Relaxed structures: Fm-3m KF(100) on R-3m KPrO2(10-14)

2 cells of KF(100) on 1 of KPrO2(10-14), with [011] along [1-210]; the film is strained by +0.5% and −2.2% in the plane and +0.5% along its normal. The learned potential PET-MAD placed the film on the substrate, for up to three pairs of terminations. DFT then relaxed up to 6 Å on each side of the interface, with the rest of the substrate held and the rest of the film rigid, and the same atoms of each slab alone.

The interface (14 F, 21 K, 14 O and 7 Pr atoms), relaxed in r2SCAN+rVV10:
56
Lattice="3.6471 0 0 0 7.5 0 0 0 48" pbc="T T F"
K 0.005 4.317 6.729
O 1.821 6.493 6.841
Pr 3.644 0.465 6.907
O 1.822 2.133 7.095
O 0.001 0.746 9.257
Pr 1.82 2.377 9.464
K 1.826 6.088 9.52
O 0 3.954 9.707
O 1.823 2.56 11.959
K 0 0.406 12.149
Pr 0 4.156 12.149
O 1.823 5.753 12.337
O 0 4.333 14.573
K 1.823 2.18 14.762
Pr 1.823 5.93 14.762
O 0 0.026 14.951
O 1.823 6.107 17.186
Pr 0 0.203 17.375
K 0 3.953 17.375
O 1.823 1.8 17.564
O 0.001 0.376 19.808
Pr 1.824 1.955 20.014
K 1.825 5.729 19.956
O 0.001 3.569 20.193
O 1.825 2.167 22.437
Pr 0.002 3.833 22.54
O 1.825 5.334 22.648
K 0.002 7.485 22.617
F 0.003 3.727 25.105
K 1.827 1.836 25.195
F 0.004 0.015 25.309
K 1.827 5.671 25.268
K 0.007 0.018 27.907
F 1.831 1.903 27.885
K 0.007 3.758 27.863
F 1.831 5.623 27.916
F 0.008 0.016 30.538
K 1.831 1.891 30.538
F 0.008 3.766 30.538
K 1.831 5.641 30.538
K 0.008 0.016 33.191
F 1.831 1.891 33.191
K 0.008 3.766 33.191
F 1.831 5.641 33.191
F 0.008 0.016 35.844
K 1.831 1.891 35.844
F 0.008 3.766 35.844
K 1.831 5.641 35.844
K 0.017 0.023 38.497
F 1.835 1.896 38.508
K 0.017 3.773 38.497
F 1.835 5.646 38.508
F 0.008 0.015 41.13
F 0.008 3.765 41.13
K 1.832 1.891 41.153
K 1.832 5.641 41.153

The strained slab of Fm-3m KF(100) alone (14 F and 14 K atoms), relaxed in r2SCAN+rVV10:
28
Lattice="3.6471 0 0 0 7.5 0 0 0 30.24" pbc="T T F"
F 0.014 0.049 7.176
K 1.838 1.925 7.158
F 0.014 3.799 7.176
K 1.838 5.675 7.158
K 0.014 0.05 9.816
F 1.837 1.925 9.809
K 0.014 3.8 9.816
F 1.837 5.675 9.809
F 0.014 0.05 12.467
K 1.838 1.925 12.467
F 0.014 3.8 12.467
K 1.838 5.675 12.467
K 0.014 0.05 15.12
F 1.838 1.925 15.12
K 0.014 3.8 15.12
F 1.838 5.675 15.12
F 0.014 0.05 17.772
K 1.838 1.925 17.772
F 0.014 3.8 17.772
K 1.838 5.675 17.772
K 0.024 0.057 20.426
F 1.842 1.93 20.437
K 0.024 3.807 20.426
F 1.842 5.68 20.437
F 0.014 0.048 23.059
K 1.838 1.924 23.082
F 0.014 3.798 23.059
K 1.838 5.674 23.082
